Relaxed structures: I41md NbAs(001) on Pnma Sn2S3(101)

11 cells of NbAs(001) on 2 of Sn2S3(101), with [1-20] along [010]; the film is strained by +0.1% and −4.5% in the plane and +2.6% along its normal. The learned potential PET-MAD placed the film on the substrate, for up to three pairs of terminations. DFT then relaxed up to 6 Å on each side of the interface, with the rest of the substrate held and the rest of the film rigid, and the same atoms of each slab alone.

The interface (44 As, 44 Nb, 72 S and 48 Sn atoms), relaxed in r2SCAN+rVV10:
208
Lattice="-7.5103 0 0 -3.7552 -16.7054 0 0 0 50.4" pbc="T T F"
Sn -6.562 -4.231 7.663
Sn -2.807 -4.231 7.663
S -8.442 -5.737 8.615
S -4.687 -5.737 8.615
S -6.572 -11.505 9.85
S -2.817 -11.505 9.85
S -6.566 -2.951 9.916
S -2.811 -2.951 9.916
Sn -6.572 -8.857 10.113
Sn -2.816 -8.857 10.113
Sn -8.444 -4.464 10.864
Sn -4.689 -4.464 10.864
S -8.45 -14.271 11.468
S -4.695 -14.271 11.468
Sn -8.449 -11.736 11.583
Sn -4.693 -11.736 11.583
S -6.569 -6.02 11.755
S -2.814 -6.02 11.755
S -8.45 -9.177 11.876
S -4.694 -9.177 11.876
S -6.573 -0.275 13.02
S -2.818 -0.275 13.02
S -4.693 -3.329 13.123
S -0.937 -3.329 13.123
Sn -10.326 -14.48 13.255
Sn -6.571 -14.48 13.255
S -6.572 -11.887 13.387
S -2.817 -11.887 13.387
Sn -6.57 -4.878 14.076
Sn -2.815 -4.878 14.076
Sn -4.694 -0.666 14.799
Sn -0.939 -0.666 14.799
S -8.449 -14.633 15.016
S -4.694 -14.633 15.016
S -8.449 -6.373 14.957
S -4.694 -6.373 14.957
Sn -6.572 -9.2 15.085
Sn -2.816 -9.2 15.085
S -8.449 -10.66 16.229
S -4.694 -10.66 16.229
S -6.572 -3.552 16.199
S -2.816 -3.552 16.199
Sn -8.449 -5.011 17.343
Sn -4.694 -5.011 17.343
S -10.327 -16.284 17.412
S -6.572 -16.284 17.412
S -6.571 -7.839 17.471
S -2.816 -7.839 17.471
Sn -10.327 -13.546 17.629
Sn -6.572 -13.546 17.629
Sn -8.449 -9.339 18.365
Sn -4.694 -9.339 18.365
S -4.694 -2.326 19.039
S -0.939 -2.326 19.039
Sn -8.449 -16.456 19.15
Sn -4.694 -16.456 19.15
S -6.572 -10.869 19.339
S -2.816 -10.869 19.339
S -8.449 -13.961 19.437
S -4.694 -13.961 19.437
S -8.449 -8.143 20.649
S -4.694 -8.143 20.649
S -6.572 -5.051 20.551
S -2.816 -5.051 20.551
Sn -6.572 -2.556 20.838
Sn -2.816 -2.556 20.838
S -10.327 -16.686 20.949
S -6.572 -16.686 20.949
Sn -6.571 -9.673 21.622
Sn -2.816 -9.673 21.622
Sn -8.449 -5.466 22.358
Sn -4.694 -5.466 22.358
S -8.449 -11.172 22.517
S -4.694 -11.172 22.517
Sn -10.327 -14 22.644
Sn -6.572 -14 22.644
S -4.694 -2.727 22.575
S -0.939 -2.727 22.575
S -8.449 -15.459 23.789
S -4.694 -15.459 23.789
S -6.572 -8.352 23.758
S -2.816 -8.352 23.758
Sn -8.449 -9.811 24.903
Sn -4.694 -9.811 24.903
S -10.327 -12.639 25.03
S -6.572 -12.639 25.03
S -6.572 -4.379 24.972
S -2.816 -4.379 24.972
Sn -6.572 -1.64 25.189
Sn -2.816 -1.64 25.189
Sn -8.45 -14.175 25.883
Sn -4.707 -14.148 25.888
S -10.364 -15.793 26.648
Sn -8.441 -4.517 26.748
S -6.558 -15.742 26.784
S -8.435 -7.104 26.815
Sn -4.673 -4.506 26.761
S -4.631 -7.128 27.004
S -4.69 -1.992 26.986
S -0.929 -2.013 26.979
S -8.58 -13.019 28.058
S -4.736 -13.085 28.234
S -6.506 -4.599 28.575
S -2.778 -4.471 28.588
S -6.422 -9.952 28.667
Sn -6.579 -7.278 28.667
S -2.627 -10.116 28.759
Sn -2.695 -7.149 28.82
Sn -10.415 -14.707 29.001
Sn -6.765 -14.523 29.091
Sn -6.271 -2.123 30.187
Sn -4.6 -10.596 30.313
Sn -8.332 -9.512 30.376
S -4.842 -7.472 30.935
Sn -1.823 -2.343 30.879
S -4.717 -0.012 30.894
S -4.941 -15.341 31.043
S -6.504 -12.318 31.003
S -9.471 -13.499 31.113
S -7.862 -5.59 31.324
Nb -3.948 -1.598 32.727
Nb -9.04 -15.293 32.786
Nb -5.868 -13.8 32.828
Nb -7.29 -10.809 32.83
Nb -4.263 -9.171 32.771
Nb -8.585 -7.607 32.774
Nb -5.714 -6.234 32.827
Nb -2.331 -4.665 32.766
Nb -7.08 -3.322 32.813
Nb -0.902 -0.125 32.845
Nb -2.813 -12.279 32.906
As -9.526 -9.943 33.738
As -4.711 -3.946 33.657
As -5.055 -11.482 33.826
As -3.331 -6.919 33.757
As -1.728 -2.412 33.849
As -6.196 -0.934 33.779
As -6.849 -16.074 33.861
As -3.697 -14.54 33.92
As -8.106 -13.055 33.889
As -6.474 -8.51 33.857
As -7.83 -5.468 34.068
Nb -10.538 -16.096 35.832
Nb -4.395 -13.012 35.848
Nb -8.839 -11.497 35.807
Nb -5.76 -9.99 35.83
Nb -2.673 -8.461 35.78
Nb -4.051 -5.427 35.76
Nb -5.427 -2.422 35.759
Nb -2.353 -0.888 35.832
Nb -7.468 -14.561 35.863
Nb -7.109 -6.995 35.905
Nb -0.996 -3.894 35.9
As -4.871 -7.721 36.849
As -5.243 -15.314 36.862
As -9.687 -13.787 36.862
As -6.624 -12.262 36.861
As -3.532 -10.737 36.851
As -7.994 -9.255 36.861
As -1.852 -6.197 36.87
As -6.254 -4.677 36.86
As -3.231 -3.154 36.852
As -7.63 -1.643 36.859
As -4.577 -0.15 36.853
Nb -6.784 -16.072 38.824
Nb -3.712 -14.554 38.824
Nb -8.15 -13.035 38.824
Nb -5.077 -11.516 38.824
Nb -9.515 -9.998 38.824
Nb -6.443 -8.479 38.824
Nb -3.37 -6.96 38.824
Nb -7.808 -5.442 38.824
Nb -4.736 -3.923 38.824
Nb -1.663 -2.404 38.824
Nb -6.101 -0.886 38.824
As -9.004 -15.315 39.849
As -5.931 -13.796 39.849
As -2.859 -12.278 39.849
As -7.297 -10.759 39.849
As -4.224 -9.24 39.849
As -8.662 -7.722 39.849
As -5.59 -6.203 39.849
As -2.517 -4.684 39.849
As -6.955 -3.166 39.849
As -3.883 -1.647 39.849
As -0.81 -0.129 39.849
Nb -5.247 -15.316 41.859
Nb -9.685 -13.797 41.859
Nb -6.612 -12.278 41.859
Nb -3.54 -10.759 41.859
Nb -7.978 -9.241 41.859
Nb -4.906 -7.722 41.859
Nb -1.833 -6.204 41.859
Nb -6.271 -4.685 41.859
Nb -3.199 -3.166 41.859
Nb -7.637 -1.647 41.859
Nb -4.564 -0.129 41.859
As -10.541 -16.075 42.842
As -7.469 -14.557 42.842
As -4.396 -13.038 42.842
As -8.834 -11.519 42.842
As -5.762 -10.001 42.842
As -2.689 -8.482 42.842
As -7.127 -6.963 42.842
As -4.055 -5.445 42.842
As -0.982 -3.926 42.842
As -5.42 -2.407 42.842
As -2.348 -0.889 42.842

The strained slab of I41md NbAs(001) alone (44 As and 44 Nb atoms), relaxed in r2SCAN+rVV10:
88
Lattice="-7.5103 0 0 -3.7552 -16.7054 0 0 0 23.04" pbc="T T F"
Nb -9.004 -15.355 6.521
Nb -5.936 -13.827 6.526
Nb -2.869 -12.289 6.523
Nb -7.303 -10.787 6.518
Nb -4.223 -9.281 6.524
Nb -8.671 -7.745 6.525
Nb -5.598 -6.214 6.522
Nb -2.521 -4.721 6.519
Nb -6.956 -3.203 6.526
Nb -3.893 -1.661 6.524
Nb -0.818 -0.147 6.52
As -6.787 -16.099 7.429
As -3.71 -14.578 7.418
As -8.16 -13.067 7.416
As -5.09 -11.549 7.425
As -9.514 -10.023 7.427
As -6.444 -8.505 7.413
As -3.384 -6.994 7.42
As -7.817 -5.472 7.427
As -4.732 -3.945 7.423
As -1.67 -2.434 7.412
As -6.116 -0.919 7.423
Nb -10.545 -16.1 9.419
Nb -7.473 -14.581 9.421
Nb -4.4 -13.064 9.421
Nb -8.838 -11.546 9.42
Nb -5.766 -10.025 9.419
Nb -2.693 -8.507 9.422
Nb -7.131 -6.99 9.42
Nb -4.059 -5.47 9.42
Nb -0.987 -3.95 9.42
Nb -5.424 -2.433 9.422
Nb -2.351 -0.916 9.42
As -5.253 -15.342 10.447
As -9.692 -13.823 10.447
As -6.619 -12.304 10.447
As -3.547 -10.786 10.447
As -7.984 -9.267 10.447
As -4.912 -7.748 10.447
As -1.839 -6.229 10.447
As -6.278 -4.711 10.447
As -3.205 -3.192 10.447
As -7.643 -1.674 10.447
As -4.571 -0.155 10.447
Nb -6.79 -16.101 12.404
Nb -3.717 -14.582 12.404
Nb -8.155 -13.063 12.404
Nb -5.083 -11.545 12.404
Nb -9.521 -10.026 12.404
Nb -6.448 -8.508 12.404
Nb -3.376 -6.989 12.404
Nb -7.814 -5.47 12.404
Nb -4.741 -3.951 12.404
Nb -1.669 -2.433 12.404
Nb -6.107 -0.914 12.404
As -9.009 -15.344 13.429
As -5.937 -13.825 13.429
As -2.864 -12.306 13.429
As -7.302 -10.788 13.429
As -4.23 -9.269 13.429
As -8.668 -7.75 13.429
As -5.595 -6.232 13.429
As -2.523 -4.713 13.429
As -6.961 -3.194 13.429
As -3.888 -1.676 13.429
As -0.816 -0.157 13.429
Nb -5.253 -15.344 15.439
Nb -9.691 -13.825 15.439
Nb -6.618 -12.307 15.439
Nb -3.546 -10.788 15.439
Nb -7.984 -9.269 15.439
Nb -4.911 -7.751 15.439
Nb -1.839 -6.232 15.439
Nb -6.277 -4.713 15.439
Nb -3.204 -3.195 15.439
Nb -7.642 -1.676 15.439
Nb -4.57 -0.157 15.439
As -10.547 -16.104 16.422
As -7.474 -14.585 16.422
As -4.402 -13.067 16.422
As -8.84 -11.548 16.422
As -5.767 -10.029 16.422
As -2.695 -8.511 16.422
As -7.133 -6.992 16.422
As -4.06 -5.473 16.422
As -0.988 -3.955 16.422
As -5.426 -2.436 16.422
As -2.353 -0.917 16.422
